Relaxed structures: P63mc AlN(10-10) on Imm2 SrSi6N8(100)

3 cells of AlN(10-10) on 1 of SrSi6N8(100), with [0001] along [001]; the film is strained by −0.4% and −3.3% in the plane and +1.2% along its normal. The learned potential PET-MAD placed the film on the substrate, for up to three pairs of terminations. DFT then relaxed up to 6 Å on each side of the interface, with the rest of the substrate held and the rest of the film rigid, and the same atoms of each slab alone.

The interface (42 Al, 82 N, 30 Si and 5 Sr atoms), relaxed in r2SCAN+rVV10:
159
Lattice="4.8067 0 0 0 9.2684 0 0 0 51.2" pbc="T T F"
N 0.351 4.637 6.529
N 3.149 2.546 7.348
Si 4.588 3.321 7.322
Si 4.583 5.946 7.327
N 3.149 6.727 7.348
Si 2.374 3.364 8.624
Si 2.373 5.908 8.623
N 0.699 2.849 8.71
N 0.699 6.42 8.713
Sr 4.745 9.264 8.986
N 3.056 2.812 10.167
N 3.057 6.452 10.17
Si 4.763 3.138 10.316
Si 4.765 6.125 10.318
N 2.616 9.266 10.347
N 0.305 4.631 10.972
Si 2.351 1.507 11.063
Si 2.351 7.758 11.063
N 0.641 1.814 11.22
N 0.641 7.451 11.223
Si 4.715 1.177 12.658
N 3.054 1.702 12.658
Sr 2.403 4.634 12.658
N 3.054 7.567 12.658
Si 4.715 8.091 12.658
N 0.646 1.829 14.089
N 0.646 7.439 14.089
Si 2.349 1.487 14.258
N 0.268 4.634 14.295
Si 2.349 7.781 14.258
N 2.671 0 14.952
Si 4.753 3.147 14.989
Si 4.753 6.121 14.989
N 3.05 2.805 15.158
N 3.05 6.463 15.158
Sr 0 0 16.589
N 0.65 2.933 16.589
Si 2.312 3.457 16.589
Si 2.312 5.812 16.589
N 0.65 6.336 16.589
N 3.05 2.805 18.021
N 3.05 6.463 18.021
N 2.671 0 18.227
Si 4.753 3.147 18.189
Si 4.753 6.121 18.189
Si 2.349 1.487 18.921
N 0.268 4.634 18.883
Si 2.349 7.781 18.921
N 0.646 1.829 19.09
N 0.646 7.439 19.09
Si 4.715 1.177 20.521
N 3.054 1.702 20.521
Sr 2.403 4.634 20.521
N 3.054 7.567 20.521
Si 4.715 8.091 20.521
N 0.651 1.839 21.928
N 0.651 7.43 21.928
Si 2.357 1.512 22.129
Si 2.357 7.756 22.129
N 0.4 4.634 22.333
N 2.643 0 22.836
Si 4.779 3.121 22.915
Si 4.779 6.148 22.914
N 3.062 2.839 23.024
N 3.062 6.428 23.026
Sr 0.092 0 24.192
N 0.715 2.548 24.446
N 0.714 6.72 24.446
Si 2.277 3.386 24.511
Si 2.277 5.882 24.512
N 4.293 4.634 25.39
N 2.999 2.45 25.838
Si 4.596 3.099 25.813
Si 4.596 6.169 25.813
N 2.999 6.819 25.839
N 0.492 0 27.427
N 0.48 3.037 27.441
N 0.48 6.232 27.442
Al 2.353 2.998 27.485
Al 2.353 6.271 27.485
Al 2.289 0 27.629
N 2.853 4.634 28.337
Al 4.734 4.634 28.327
Al 4.755 1.483 28.38
Al 4.755 7.786 28.38
N 2.889 1.518 28.487
N 2.889 7.751 28.486
N 0.458 4.634 30.146
N 0.47 1.546 30.205
Al 2.34 4.634 30.169
N 0.47 7.723 30.205
Al 2.339 1.543 30.256
Al 2.339 7.726 30.256
Al 4.746 0 31.125
N 2.868 3.107 31.126
Al 4.744 3.096 31.108
N 2.868 6.162 31.126
Al 4.744 6.172 31.108
N 2.875 0 31.155
N 0.465 0 32.925
Al 2.338 0 32.929
N 0.465 3.089 32.925
Al 2.338 3.09 32.929
N 0.465 6.179 32.925
Al 2.338 6.179 32.929
N 2.868 1.545 33.846
Al 4.741 1.545 33.842
N 2.868 4.635 33.846
Al 4.741 4.634 33.842
N 2.868 7.724 33.846
Al 4.741 7.724 33.842
N 0.465 1.545 35.644
Al 2.338 1.545 35.649
N 0.465 4.634 35.644
Al 2.338 4.634 35.649
N 0.465 7.724 35.644
Al 2.338 7.724 35.649
N 2.868 0 36.566
Al 4.741 0 36.561
N 2.868 3.09 36.566
Al 4.741 3.09 36.561
N 2.868 6.179 36.566
Al 4.741 6.179 36.561
N 0.465 0 38.363
Al 2.338 0 38.368
N 0.465 3.089 38.363
Al 2.338 3.09 38.368
N 0.465 6.179 38.363
Al 2.338 6.179 38.368
N 2.868 1.545 39.285
Al 4.741 1.545 39.28
N 2.868 4.635 39.285
Al 4.741 4.634 39.28
N 2.868 7.724 39.285
Al 4.741 7.724 39.28
N 0.47 1.544 41.081
Al 2.348 1.545 41.093
N 0.47 4.633 41.081
Al 2.348 4.634 41.093
N 0.47 7.723 41.081
Al 2.348 7.724 41.093
N 2.867 0 42.003
Al 4.73 -0.001 41.958
N 2.867 3.09 42.003
Al 4.73 3.089 41.958
N 2.867 6.179 42.003
Al 4.73 6.178 41.958
N 0.488 3.088 43.796
N 0.488 6.178 43.796
N 0.488 9.267 43.796
Al 2.359 -0.001 43.877
Al 2.359 3.089 43.877
Al 2.359 6.178 43.877
Al 4.625 1.544 44.483
Al 4.625 4.633 44.483
Al 4.625 7.723 44.483
N 2.877 1.544 44.695
N 2.877 4.633 44.695
N 2.877 7.723 44.695

The strained slab of P63mc AlN(10-10) alone (42 Al and 42 N atoms), relaxed in r2SCAN+rVV10:
84
Lattice="4.8067 0 0 0 9.2684 0 0 0 30.24" pbc="T T F"
N 0.479 0.001 6.52
N 0.479 3.09 6.52
N 0.479 6.18 6.52
Al 2.226 0.001 6.735
Al 2.226 3.09 6.735
Al 2.226 6.18 6.735
Al 4.766 1.545 7.337
Al 4.766 4.635 7.337
Al 4.766 7.724 7.337
N 2.896 1.546 7.43
N 2.896 4.635 7.43
N 2.896 7.724 7.43
N 0.467 1.546 9.215
N 0.467 4.635 9.215
N 0.467 7.725 9.216
Al 2.331 1.546 9.261
Al 2.331 4.635 9.261
Al 2.331 7.725 9.261
N 2.876 0.001 10.144
Al 4.754 0.001 10.124
N 2.876 3.09 10.144
Al 4.754 3.09 10.124
N 2.876 6.18 10.144
Al 4.754 6.18 10.124
N 0.467 0.001 11.94
Al 2.34 0.001 11.945
N 0.467 3.091 11.94
Al 2.34 3.091 11.945
N 0.467 6.18 11.94
Al 2.34 6.18 11.945
N 2.87 1.546 12.862
Al 4.743 1.546 12.858
N 2.87 4.636 12.862
Al 4.743 4.635 12.858
N 2.87 7.725 12.862
Al 4.743 7.725 12.858
N 0.467 1.546 14.66
Al 2.34 1.546 14.664
N 0.467 4.635 14.66
Al 2.34 4.636 14.664
N 0.467 7.725 14.66
Al 2.34 7.725 14.664
N 2.87 0.002 15.581
Al 4.743 0.001 15.577
N 2.87 3.091 15.581
Al 4.743 3.091 15.577
N 2.87 6.181 15.581
Al 4.743 6.18 15.577
N 0.467 0.001 17.379
Al 2.34 0.001 17.383
N 0.467 3.091 17.379
Al 2.34 3.091 17.383
N 0.467 6.18 17.379
Al 2.34 6.18 17.383
N 2.87 1.546 18.3
Al 4.743 1.546 18.296
N 2.87 4.636 18.3
Al 4.743 4.635 18.296
N 2.87 7.725 18.3
Al 4.743 7.725 18.296
N 0.472 1.545 20.097
Al 2.35 1.546 20.109
N 0.472 4.634 20.097
Al 2.35 4.635 20.109
N 0.472 7.724 20.097
Al 2.35 7.725 20.109
N 2.869 0.001 21.018
Al 4.732 0 20.973
N 2.869 3.091 21.018
Al 4.732 3.09 20.973
N 2.869 6.18 21.018
Al 4.732 6.179 20.973
N 0.49 0 22.811
N 0.49 3.089 22.811
N 0.49 6.179 22.811
Al 2.361 0 22.893
Al 2.361 3.09 22.893
Al 2.361 6.179 22.893
Al 4.627 1.545 23.498
Al 4.627 4.634 23.498
Al 4.627 7.724 23.498
N 2.879 1.545 23.71
N 2.879 4.635 23.71
N 2.879 7.724 23.71
